Relaxed crystal structures

Bi2Ge2Se5 (P-3m1), relaxed in r2SCAN+D4:
{"group": "P-3m1", "cell": {"a": 4.085, "c": 16.455}, "sites": [["Se", "1a", 0, 0, 0], ["Ge", "2d", "2/3", "1/3", 0.0981], ["Se", "2d", "1/3", "2/3", 0.1946], ["Bi", "2c", 0, 0, 0.315], ["Se", "2d", "2/3", "1/3", 0.4109]]}

Ge2Sb2Te2Se3 (P-3m1), relaxed in r2SCAN+D4:
{"group": "P-3m1", "cell": {"a": 4.117, "c": 16.811}, "sites": [["Se", "1a", 0, 0, 0], ["Ge", "2d", "2/3", "1/3", 0.0947], ["Se", "2d", "1/3", "2/3", 0.188], ["Sb", "2c", 0, 0, 0.2976], ["Te", "2d", "2/3", "1/3", 0.4024]]}

Ge2Sb2Te3Se2 (P-3m1), relaxed in r2SCAN+D4:
{"group": "P-3m1", "cell": {"a": 4.157, "c": 16.804}, "sites": [["Te", "1a", 0, 0, 0], ["Ge", "2d", "2/3", "1/3", 0.1045], ["Te", "2d", "1/3", "2/3", 0.2065], ["Sb", "2c", 0, 0, 0.3293], ["Se", "2d", "2/3", "1/3", 0.4159]]}

Bi2Ge2TeSe4 (P-3m1), relaxed in r2SCAN+D4:
{"group": "P-3m1", "cell": {"a": 4.119, "c": 16.576}, "sites": [["Te", "1a", 0, 0, 0], ["Ge", "2d", "2/3", "1/3", 0.1068], ["Se", "2d", "1/3", "2/3", 0.1992], ["Bi", "2c", 0, 0, 0.3182], ["Se", "2d", "2/3", "1/3", 0.4122]]}

Ge2Sb2Te4Se (P-3m1), relaxed in r2SCAN+D4:
{"group": "P-3m1", "cell": {"a": 4.129, "c": 18.565}, "sites": [["Se", "1a", 0, 0, 0], ["Sb", "2d", "2/3", "1/3", 0.0979], ["Te", "2d", "1/3", "2/3", 0.1924], ["Te", "2c", 0, 0, 0.3687], ["Ge", "2d", "2/3", "1/3", 0.4461]]}

Lu2Ge2As2Se3 (P-3m1), relaxed in r2SCAN+D4:
{"group": "P-3m1", "cell": {"a": 3.902, "c": 17.747}, "sites": [["Se", "1a", 0, 0, 0], ["Lu", "2d", "2/3", "1/3", 0.1052], ["Se", "2d", "1/3", "2/3", 0.1852], ["As", "2d", "2/3", "1/3", 0.371], ["Ge", "2c", 0, 0, 0.4313]]}

Bi2Ge2Te2Se3 (P-3m1), relaxed in r2SCAN+D4:
{"group": "P-3m1", "cell": {"a": 4.1, "c": 18.164}, "sites": [["Se", "1a", 0, 0, 0], ["Bi", "2d", "2/3", "1/3", 0.1073], ["Se", "2d", "1/3", "2/3", 0.194], ["Te", "2c", 0, 0, 0.3647], ["Ge", "2d", "2/3", "1/3", 0.4442]]}

Bi2Ge2TeSe4 (P-3m1), relaxed in HSE06+D3:
{"group": "P-3m1", "cell": {"a": 4.062, "c": 15.984}, "sites": [["Te", "1a", 0, 0, 0], ["Ge", "2d", "2/3", "1/3", 0.1092], ["Se", "2d", "1/3", "2/3", 0.2032], ["Bi", "2c", 0, 0, 0.3247], ["Se", "2d", "2/3", "1/3", 0.4219]]}

Bi2Ge2TeSe2S2 (P-3m1), relaxed in r2SCAN+D4:
{"group": "P-3m1", "cell": {"a": 4.075, "c": 16.259}, "sites": [["Te", "1a", 0, 0, 0], ["Ge", "2d", "2/3", "1/3", 0.1101], ["Se", "2d", "1/3", "2/3", 0.2052], ["Bi", "2c", 0, 0, 0.3281], ["S", "2d", "2/3", "1/3", 0.4132]]}
